Relaxed structures from a DFT study of a free-standing (100) film of 6 cation layers cut from β (C2/m) Ga2O3; indexed on a 12.2 × 3.0 × 5.8 Å cell, 2×1 cell, with 1 × (O added as a peroxide) on each face per 35 Å² cell

They can include metastable forms, forms that only their symmetry keeps from distorting, and reference structures, such as a clean host or a free molecule. Many lattices were held, and may come from another functional. Learned potentials proposed many of the starting structures, and made any amorphous part.

A film (24 Ga and 38 O atoms), relaxed in r2SCAN+rVV10:
62
Lattice="6.0842 0 0 0 5.8131 0 0 0 31.1" pbc="T T F"
O 3.636 1.437 6.976
O 5.076 1.331 7.322
O 4.523 4.047 7.613
O 1.467 4.261 7.572
O 1.385 1.733 7.668
Ga 2.887 2.978 7.79
Ga 6.076 2.973 7.857
Ga 1.532 0.09 8.459
Ga 4.6 5.703 8.47
O 3.076 0.028 9.505
O 0.017 5.77 9.557
O 3.017 2.872 9.704
O 6.035 2.871 9.753
Ga 1.496 2.899 10.747
Ga 4.516 2.901 10.771
Ga 3.037 5.725 11.471
Ga 6.08 5.709 11.484
O 1.526 4.51 11.612
O 4.544 4.516 11.623
O 1.517 1.28 11.66
O 4.547 1.281 11.674
O 3.031 0.126 13.503
O 6.079 0.119 13.498
O 3.036 2.721 13.565
O 6.079 2.719 13.562
Ga 1.517 1.5 13.672
Ga 4.556 1.498 13.676
Ga 3.035 4.332 14.448
Ga 6.079 4.327 14.454
O 1.516 4.364 15.492
O 4.556 4.366 15.49
O 1.515 1.391 15.602
O 4.559 1.389 15.604
Ga 3.036 1.43 16.64
Ga 6.08 1.424 16.646
Ga 1.514 4.256 17.423
Ga 4.559 4.259 17.419
O 3.036 3.037 17.533
O 6.078 3.034 17.53
O 3.035 5.637 17.597
O 6.083 5.63 17.592
O 1.512 4.474 19.435
O 4.567 4.474 19.421
O 1.502 1.244 19.484
O 4.571 1.237 19.474
Ga 3.034 0.046 19.61
Ga 6.078 0.028 19.625
Ga 4.597 2.854 20.324
Ga 1.532 2.855 20.351
O 3.078 2.88 21.343
O 0.01 2.88 21.394
O 3.009 5.794 21.538
O 6.037 5.723 21.591
Ga 4.511 0.048 22.621
Ga 1.495 5.66 22.639
Ga 3.038 2.776 23.239
Ga 0.142 2.772 23.308
O 1.645 4.016 23.428
O 1.562 1.489 23.526
O 4.589 1.701 23.483
O 4.04 4.419 23.769
O 5.477 4.311 24.124
